Relaxed structures: P4/mmm Ca3BN3(110) on P3221 SiO2(10-10)

2 cells of Ca3BN3(110) on 3 of SiO2(10-10), with [1-10] along [1-210]; the film is strained by −0.3% and −2.8% in the plane and +1.0% along its normal. The learned potential PET-MAD placed the film on the substrate, for up to three pairs of terminations. DFT then relaxed up to 6 Å on each side of the interface, with the rest of the substrate held and the rest of the film rigid, and the same atoms of each slab alone.

The interface (18 B, 54 Ca, 54 N, 90 O and 45 Si atoms), relaxed in r2SCAN+rVV10:
261
Lattice="4.874 0 0 0 16.1483 0 0 0 57.6" pbc="T T F"
O 4.473 4.505 7.23
O 4.473 9.888 7.23
O 4.473 15.271 7.23
Si 4.843 3.753 8.481
Si 4.843 9.136 8.481
Si 4.843 14.519 8.481
O 4.135 2.419 9.023
O 4.135 7.802 9.023
O 4.135 13.184 9.023
O 1.075 4.196 9.577
O 1.075 9.578 9.577
O 1.075 14.961 9.577
O 2.128 1.178 10.167
O 2.128 6.56 10.167
O 2.128 11.943 10.167
Si 3.595 1.794 10.413
Si 3.595 7.177 10.413
Si 3.595 12.559 10.413
Si 1.16 5.38 10.689
Si 1.16 10.763 10.689
Si 1.16 16.146 10.689
O 4.555 0.599 10.919
O 4.555 5.982 10.919
O 4.555 11.364 10.919
O 3.562 2.972 11.515
O 3.562 8.355 11.515
O 3.562 13.738 11.515
O 1.696 4.76 12.072
O 1.696 10.143 12.072
O 1.696 15.526 12.072
Si 2.619 3.579 12.676
Si 2.619 8.961 12.676
Si 2.619 14.344 12.676
O 1.676 2.396 13.24
O 1.676 7.778 13.24
O 1.676 13.161 13.24
O 3.544 4.193 13.841
O 3.544 9.575 13.841
O 3.544 14.958 13.841
O 4.529 1.19 14.409
O 4.529 6.573 14.409
O 4.529 11.956 14.409
Si 1.132 1.794 14.635
Si 1.132 7.177 14.635
Si 1.132 12.56 14.635
Si 3.569 0 14.935
Si 3.569 5.383 14.935
Si 3.569 10.765 14.935
O 2.092 0.604 15.161
O 2.092 5.987 15.161
O 2.092 11.37 15.161
O 1.107 2.984 15.729
O 1.107 8.367 15.729
O 1.107 13.75 15.729
O 4.112 4.779 16.327
O 4.112 10.161 16.327
O 4.112 15.544 16.327
Si 0.173 3.588 16.895
Si 0.173 8.971 16.895
Si 0.173 14.354 16.895
O 4.112 2.398 17.464
O 4.112 7.781 17.464
O 4.112 13.164 17.464
O 1.107 4.193 18.061
O 1.107 9.575 18.061
O 1.107 14.958 18.061
O 2.092 1.19 18.63
O 2.092 6.573 18.63
O 2.092 11.956 18.63
Si 3.569 1.794 18.856
Si 3.569 7.177 18.856
Si 3.569 12.56 18.856
Si 1.132 0 19.156
Si 1.132 5.383 19.156
Si 1.132 10.765 19.156
O 4.529 0.604 19.382
O 4.529 5.987 19.382
O 4.529 11.37 19.382
O 3.544 2.984 19.95
O 3.544 8.367 19.95
O 3.544 13.75 19.95
O 1.675 4.779 20.548
O 1.675 10.161 20.548
O 1.675 15.544 20.548
Si 2.61 3.588 21.116
Si 2.61 8.971 21.116
Si 2.61 14.354 21.116
O 1.675 2.398 21.685
O 1.675 7.781 21.685
O 1.675 13.164 21.685
O 3.544 4.193 22.282
O 3.544 9.575 22.282
O 3.544 14.958 22.282
O 4.529 1.19 22.851
O 4.529 6.573 22.851
O 4.529 11.956 22.851
Si 1.132 1.794 23.077
Si 1.132 7.177 23.077
Si 1.132 12.56 23.077
Si 3.573 10.78 23.345
Si 3.571 0.011 23.363
Si 3.584 5.362 23.398
O 2.089 0.592 23.564
O 2.102 5.982 23.604
O 2.096 11.367 23.604
O 1.196 8.385 24.154
O 0.984 13.679 24.232
O 1.048 2.874 24.298
O 4.226 10.202 24.688
O 4.163 15.618 24.748
O 4.137 4.713 24.772
Si 0.193 8.971 25.253
Si 4.831 14.28 25.333
Si 0.14 3.527 25.482
O 4.024 7.813 25.648
O 3.626 13.25 25.706
O 4.028 2.449 26.193
O 1.148 4.188 26.616
O 1.022 9.483 26.587
O 1.85 6.793 26.655
O 0.733 14.595 26.688
O 2.436 0.301 26.901
Si 3.427 7.139 26.968
O 1.596 12.067 26.983
O 3.943 11.064 27.086
Si 3.179 12.502 27.064
O 4.249 5.79 27.316
Si 3.467 1.473 27.392
Si 0.62 10.861 27.414
Si 1.018 5.586 27.465
Si 1.231 15.711 27.75
O 4.804 0.636 27.935
O 3.615 8.03 28.315
O 2.602 2.238 28.519
O 3.527 13.176 28.469
Ca 1.383 8.299 28.682
N 1.421 5.899 29.076
N 0.821 10.548 29.07
N 1.531 15.118 29.318
Ca 3.999 15.033 29.747
Ca 1.661 3.834 29.818
Ca 3.923 6.124 29.839
B 4.635 10.655 29.922
Ca 2.013 12.431 29.935
Ca 1.623 0.982 30.266
N 4.106 3.877 30.33
B 4.065 2.539 30.382
N 4.11 1.234 30.634
N 3.714 10.814 30.828
N 3.94 6.63 32.277
N 3.931 14.525 32.306
Ca 3.914 8.96 32.443
Ca 4.003 4.308 32.605
Ca 3.986 12.277 32.648
N 1.575 3.81 32.73
Ca 1.512 6.658 32.677
B 1.51 10.641 32.682
N 1.527 11.998 32.684
Ca 1.527 14.545 32.675
Ca 3.999 0.631 32.758
N 1.577 1.117 32.809
B 1.572 2.466 32.769
N 1.479 9.3 32.794
Ca 1.527 0.709 35.175
N 3.962 1.165 35.175
B 3.965 2.506 35.176
N 3.968 3.847 35.178
Ca 1.529 4.303 35.177
N 1.528 6.543 35.176
Ca 3.965 6.543 35.176
Ca 1.527 8.783 35.175
N 3.962 9.239 35.175
B 3.965 10.58 35.176
N 3.968 11.921 35.178
Ca 1.529 12.377 35.177
N 1.528 14.617 35.176
Ca 3.965 14.617 35.176
Ca 3.964 0.709 37.707
N 1.525 1.165 37.707
B 1.528 2.506 37.708
N 1.531 3.847 37.709
Ca 3.966 4.303 37.709
Ca 1.528 6.543 37.708
N 3.965 6.543 37.708
Ca 3.964 8.783 37.707
N 1.525 9.239 37.707
B 1.528 10.58 37.708
N 1.531 11.921 37.709
Ca 3.966 12.377 37.709
Ca 1.528 14.617 37.708
N 3.965 14.617 37.708
Ca 1.527 0.709 40.239
N 3.962 1.165 40.239
B 3.965 2.506 40.24
N 3.968 3.847 40.242
Ca 1.529 4.303 40.241
N 1.528 6.543 40.24
Ca 3.965 6.543 40.24
Ca 1.527 8.783 40.239
N 3.962 9.239 40.239
B 3.965 10.58 40.24
N 3.968 11.921 40.242
Ca 1.529 12.377 40.241
N 1.528 14.617 40.24
Ca 3.965 14.617 40.24
Ca 3.964 0.709 42.771
N 1.525 1.165 42.771
B 1.528 2.506 42.772
N 1.531 3.847 42.773
Ca 3.966 4.303 42.773
Ca 1.528 6.543 42.772
N 3.965 6.543 42.772
Ca 3.964 8.783 42.771
N 1.525 9.239 42.771
B 1.528 10.58 42.772
N 1.531 11.921 42.773
Ca 3.966 12.377 42.773
Ca 1.528 14.617 42.772
N 3.965 14.617 42.772
Ca 1.527 0.709 45.303
N 3.962 1.165 45.303
B 3.965 2.506 45.304
N 3.968 3.847 45.305
Ca 1.529 4.303 45.305
N 1.528 6.543 45.304
Ca 3.965 6.543 45.304
Ca 1.527 8.783 45.303
N 3.962 9.239 45.303
B 3.965 10.58 45.304
N 3.968 11.921 45.305
Ca 1.529 12.377 45.305
N 1.528 14.617 45.304
Ca 3.965 14.617 45.304
Ca 3.964 0.735 47.831
N 1.525 1.166 47.82
B 1.529 2.508 47.827
N 1.531 3.85 47.819
Ca 3.967 4.276 47.831
Ca 1.528 6.542 47.789
N 3.965 6.543 47.819
Ca 3.964 8.809 47.831
N 1.525 9.24 47.82
B 1.529 10.582 47.827
N 1.531 11.924 47.819
Ca 3.967 12.35 47.831
Ca 1.528 14.616 47.789
N 3.965 14.617 47.819
Ca 3.967 6.543 50.227
Ca 3.967 14.617 50.227
N 3.96 1.151 50.31
N 3.968 3.847 50.304
N 1.526 6.539 50.258
N 3.96 9.226 50.31
N 3.968 11.921 50.304
N 1.526 14.613 50.258
Ca 1.528 0.665 50.373
B 3.965 2.5 50.355
Ca 1.53 4.344 50.373
Ca 1.528 8.739 50.373
B 3.965 10.574 50.355
Ca 1.53 12.418 50.373

The strained slab of P4/mmm Ca3BN3(110) alone (18 B, 54 Ca and 54 N atoms), relaxed in r2SCAN+rVV10:
126
Lattice="4.874 0 0 0 16.1483 0 0 0 33.6" pbc="T T F"
Ca 1.518 0.658 6.671
N 3.954 1.143 6.741
B 3.956 2.493 6.697
N 3.956 3.843 6.746
Ca 1.519 4.331 6.675
Ca 1.518 8.732 6.671
N 3.954 9.217 6.741
B 3.956 10.567 6.697
N 3.956 11.917 6.746
Ca 1.519 12.405 6.675
N 1.518 6.532 6.781
Ca 3.955 6.533 6.811
N 1.518 14.606 6.781
Ca 3.955 14.607 6.811
Ca 3.954 0.722 9.209
N 1.517 1.153 9.209
B 1.518 2.498 9.204
N 1.519 3.843 9.213
Ca 3.956 4.273 9.212
Ca 1.518 6.534 9.249
N 3.955 6.535 9.204
Ca 3.954 8.796 9.209
N 1.517 9.227 9.209
B 1.518 10.572 9.204
N 1.519 11.917 9.213
Ca 3.956 12.347 9.212
Ca 1.518 14.608 9.249
N 3.955 14.609 9.204
Ca 1.517 0.702 11.735
N 3.952 1.159 11.735
B 3.956 2.499 11.737
N 3.958 3.84 11.738
Ca 1.52 4.297 11.738
N 1.518 6.537 11.737
Ca 3.955 6.537 11.736
Ca 1.517 8.777 11.735
N 3.952 9.233 11.735
B 3.956 10.573 11.737
N 3.958 11.914 11.738
Ca 1.52 12.371 11.738
N 1.518 14.611 11.737
Ca 3.955 14.611 11.736
Ca 3.954 0.702 14.267
N 1.515 1.159 14.267
B 1.519 2.499 14.269
N 1.521 3.84 14.27
Ca 3.957 4.297 14.27
Ca 1.518 6.537 14.268
N 3.955 6.537 14.269
Ca 3.954 8.777 14.267
N 1.515 9.233 14.267
B 1.519 10.573 14.269
N 1.521 11.914 14.27
Ca 3.957 12.371 14.27
Ca 1.518 14.611 14.268
N 3.955 14.611 14.269
Ca 1.517 0.702 16.799
N 3.952 1.159 16.799
B 3.956 2.499 16.801
N 3.958 3.84 16.802
Ca 1.52 4.297 16.802
N 1.518 6.537 16.801
Ca 3.955 6.537 16.8
Ca 1.517 8.777 16.799
N 3.952 9.233 16.799
B 3.956 10.573 16.801
N 3.958 11.914 16.802
Ca 1.52 12.371 16.802
N 1.518 14.611 16.801
Ca 3.955 14.611 16.8
Ca 3.954 0.702 19.331
N 1.515 1.159 19.331
B 1.519 2.499 19.333
N 1.521 3.84 19.334
Ca 3.957 4.297 19.334
Ca 1.518 6.537 19.332
N 3.955 6.537 19.333
Ca 3.954 8.777 19.331
N 1.515 9.233 19.331
B 1.519 10.573 19.333
N 1.521 11.914 19.334
Ca 3.957 12.371 19.334
Ca 1.518 14.611 19.332
N 3.955 14.611 19.333
Ca 1.517 0.702 21.863
N 3.952 1.159 21.863
B 3.956 2.499 21.865
N 3.958 3.84 21.866
Ca 1.52 4.297 21.866
N 1.518 6.537 21.865
Ca 3.955 6.537 21.864
Ca 1.517 8.777 21.863
N 3.952 9.233 21.863
B 3.956 10.573 21.865
N 3.958 11.914 21.866
Ca 1.52 12.371 21.866
N 1.518 14.611 21.865
Ca 3.955 14.611 21.864
Ca 1.518 6.535 24.35
Ca 1.518 14.61 24.35
Ca 3.955 0.729 24.392
N 1.515 1.159 24.381
B 1.52 2.501 24.388
N 1.521 3.843 24.379
Ca 3.957 4.27 24.392
N 3.956 6.536 24.379
Ca 3.955 8.803 24.392
N 1.515 9.233 24.381
B 1.52 10.575 24.388
N 1.521 11.917 24.379
Ca 3.957 12.344 24.392
N 3.956 14.61 24.379
N 1.516 6.533 26.819
Ca 3.957 6.536 26.788
N 1.516 14.607 26.819
Ca 3.957 14.611 26.788
Ca 1.519 0.659 26.933
N 3.951 1.145 26.87
B 3.955 2.493 26.916
N 3.958 3.841 26.864
Ca 1.52 4.337 26.934
Ca 1.519 8.733 26.933
N 3.951 9.219 26.87
B 3.955 10.568 26.916
N 3.958 11.915 26.864
Ca 1.52 12.412 26.934

The interface (18 B, 54 Ca, 54 N, 90 O and 45 Si atoms), relaxed in r2SCAN+rVV10:
261
Lattice="4.874 0 0 0 16.1483 0 0 0 56" pbc="T T F"
O 0.984 3.945 7.064
O 0.984 9.328 7.064
O 0.984 14.711 7.064
O 2.753 0.761 7.302
O 2.753 6.143 7.302
O 2.753 11.526 7.302
Si 1.468 5.165 7.853
Si 1.468 10.547 7.853
Si 1.468 15.93 7.853
Si 3.839 1.584 8.071
Si 3.839 6.967 8.071
Si 3.839 12.349 8.071
O 0.406 1.032 8.159
O 0.406 6.415 8.159
O 0.406 11.797 8.159
O 3.558 2.802 9.015
O 3.558 8.185 9.015
O 3.558 13.568 9.015
O 1.97 4.863 9.417
O 1.97 10.246 9.417
O 1.97 15.629 9.417
Si 2.636 3.586 10.113
Si 2.636 8.969 10.113
Si 2.636 14.352 10.113
O 1.626 2.469 10.688
O 1.626 7.852 10.688
O 1.626 13.235 10.688
O 3.572 4.16 11.299
O 3.572 9.543 11.299
O 3.572 14.926 11.299
O 4.532 1.18 11.822
O 4.532 6.563 11.822
O 4.532 11.946 11.822
Si 1.129 1.802 12.067
Si 1.129 7.185 12.067
Si 1.129 12.568 12.067
Si 3.569 0 12.368
Si 3.569 5.383 12.368
Si 3.569 10.765 12.368
O 2.092 0.604 12.594
O 2.092 5.987 12.594
O 2.092 11.37 12.594
O 1.107 2.984 13.162
O 1.107 8.367 13.162
O 1.107 13.75 13.162
O 4.112 4.779 13.76
O 4.112 10.161 13.76
O 4.112 15.544 13.76
Si 0.173 3.588 14.328
Si 0.173 8.971 14.328
Si 0.173 14.354 14.328
O 4.112 2.398 14.897
O 4.112 7.781 14.897
O 4.112 13.164 14.897
O 1.107 4.193 15.495
O 1.107 9.575 15.495
O 1.107 14.958 15.495
O 2.092 1.19 16.063
O 2.092 6.573 16.063
O 2.092 11.956 16.063
Si 3.569 1.794 16.289
Si 3.569 7.177 16.289
Si 3.569 12.56 16.289
Si 1.132 0 16.589
Si 1.132 5.383 16.589
Si 1.132 10.765 16.589
O 4.529 0.604 16.815
O 4.529 5.987 16.815
O 4.529 11.37 16.815
O 3.544 2.984 17.383
O 3.544 8.367 17.383
O 3.544 13.75 17.383
O 1.675 4.779 17.981
O 1.675 10.161 17.981
O 1.675 15.544 17.981
Si 2.61 3.588 18.549
Si 2.61 8.971 18.549
Si 2.61 14.354 18.549
O 1.675 2.398 19.118
O 1.675 7.781 19.118
O 1.675 13.164 19.118
O 3.544 4.193 19.716
O 3.544 9.575 19.716
O 3.544 14.958 19.716
O 4.529 1.19 20.284
O 4.529 6.573 20.284
O 4.529 11.956 20.284
Si 1.132 1.794 20.51
Si 1.132 7.177 20.51
Si 1.132 12.56 20.51
Si 3.569 0 20.81
Si 3.569 5.383 20.81
Si 3.569 10.765 20.81
O 2.092 0.604 21.036
O 2.092 5.987 21.036
O 2.092 11.37 21.036
O 1.107 2.984 21.604
O 1.107 8.367 21.604
O 1.107 13.75 21.604
O 4.146 4.823 22.206
O 4.118 10.164 22.201
O 4.107 15.517 22.19
Si 0.176 3.61 22.762
Si 0.183 8.976 22.765
Si 0.167 14.337 22.795
O 4.033 2.425 23.192
O 4.171 7.705 23.239
O 4.088 13.326 23.624
O 1.219 14.985 23.829
O 1.06 4.16 24.005
O 1.076 9.554 23.978
O 1.925 1.28 24.351
O 2.242 6.471 24.431
O 1.995 11.95 24.432
Si 3.454 1.755 24.522
Si 3.676 7.171 24.664
Si 1.012 0.051 24.855
O 4.337 0.481 24.944
Si 3.429 12.581 24.917
Si 1.005 10.817 25.014
Si 1.229 5.392 25.064
O 4.313 11.217 25.156
O 4.648 6.045 25.32
O 3.689 8.499 25.624
O 3.514 2.865 25.699
O 3.019 13.601 26.161
O 1.379 15.623 26.323
O 1.622 10.178 26.442
O 1.841 4.747 26.454
O 0.552 12.891 26.58
Si 2.571 8.83 26.747
Si 2.419 3.238 26.809
Si 1.57 14.062 26.884
O 1.751 7.502 26.966
O 1.201 2.264 27.092
N 3.146 3.437 28.415
N 3.213 9.119 28.352
Ca 1.185 0.472 28.473
Ca 2.926 6.07 28.528
Ca 1.161 11.805 28.456
B 3.496 10.415 28.65
N 1.506 14.264 28.579
B 3.423 2.107 28.693
Ca 0.589 3.921 28.74
Ca 0.557 8.174 28.673
Ca 3.814 14.137 28.758
N 3.653 0.846 28.925
N 3.662 11.668 28.946
N 0.384 6.044 29.042
N 0.809 8.895 31.14
B 0.969 2.064 31.229
N 0.827 3.406 31.209
Ca 3.266 3.984 31.232
Ca 3.249 8.403 31.233
B 0.957 10.236 31.194
Ca 1.144 14.244 31.219
N 3.601 14.232 31.165
Ca 3.518 0.337 31.253
N 1.095 0.729 31.253
Ca 0.774 6.168 31.301
N 3.143 6.202 31.335
N 1.098 11.568 31.259
Ca 3.518 11.993 31.292
Ca 0.95 0.337 33.767
N 3.385 0.793 33.767
B 3.388 2.134 33.768
N 3.391 3.474 33.77
Ca 0.952 3.931 33.769
N 0.951 6.171 33.769
Ca 3.388 6.171 33.768
Ca 0.95 8.411 33.767
N 3.385 8.867 33.767
B 3.388 10.208 33.768
N 3.391 11.549 33.77
Ca 0.952 12.005 33.769
N 0.951 14.245 33.769
Ca 3.388 14.245 33.768
Ca 3.386 0.337 36.299
N 0.948 0.793 36.299
B 0.951 2.134 36.3
N 0.954 3.474 36.302
Ca 3.389 3.931 36.301
Ca 0.951 6.171 36.3
N 3.388 6.171 36.3
Ca 3.386 8.411 36.299
N 0.948 8.867 36.299
B 0.951 10.208 36.3
N 0.954 11.549 36.302
Ca 3.389 12.005 36.301
Ca 0.951 14.245 36.3
N 3.388 14.245 36.3
Ca 0.95 0.337 38.831
N 3.385 0.793 38.831
B 3.388 2.134 38.832
N 3.391 3.474 38.834
Ca 0.952 3.931 38.833
N 0.951 6.171 38.833
Ca 3.388 6.171 38.832
Ca 0.95 8.411 38.831
N 3.385 8.867 38.831
B 3.388 10.208 38.832
N 3.391 11.549 38.834
Ca 0.952 12.005 38.833
N 0.951 14.245 38.833
Ca 3.388 14.245 38.832
Ca 3.386 0.337 41.363
N 0.948 0.793 41.363
B 0.951 2.134 41.364
N 0.954 3.474 41.366
Ca 3.389 3.931 41.365
Ca 0.951 6.171 41.364
N 3.388 6.171 41.364
Ca 3.386 8.411 41.363
N 0.948 8.867 41.363
B 0.951 10.208 41.364
N 0.954 11.549 41.366
Ca 3.389 12.005 41.365
Ca 0.951 14.245 41.364
N 3.388 14.245 41.364
Ca 0.95 0.337 43.895
N 3.385 0.793 43.895
B 3.388 2.134 43.896
N 3.391 3.474 43.898
Ca 0.952 3.931 43.897
N 0.951 6.171 43.897
Ca 3.388 6.171 43.896
Ca 0.95 8.411 43.895
N 3.385 8.867 43.895
B 3.388 10.208 43.896
N 3.391 11.549 43.898
Ca 0.952 12.005 43.897
N 0.951 14.245 43.897
Ca 3.388 14.245 43.896
Ca 3.387 0.363 46.423
N 0.948 0.793 46.412
B 0.952 2.135 46.419
N 0.954 3.477 46.411
Ca 3.39 3.904 46.423
Ca 0.951 6.17 46.381
N 3.388 6.17 46.411
Ca 3.387 8.437 46.423
N 0.948 8.868 46.412
B 0.952 10.21 46.419
N 0.954 11.552 46.411
Ca 3.39 11.978 46.423
Ca 0.951 14.244 46.381
N 3.388 14.244 46.411
Ca 3.389 6.171 48.819
Ca 3.389 14.245 48.819
N 3.383 0.779 48.902
B 3.388 2.128 48.947
N 3.391 3.475 48.896
N 0.949 6.167 48.85
N 3.383 8.853 48.902
B 3.388 10.202 48.947
N 3.391 11.549 48.896
N 0.949 14.241 48.85
Ca 0.951 0.293 48.965
Ca 0.953 3.971 48.965
Ca 0.951 8.367 48.965
Ca 0.953 12.046 48.965
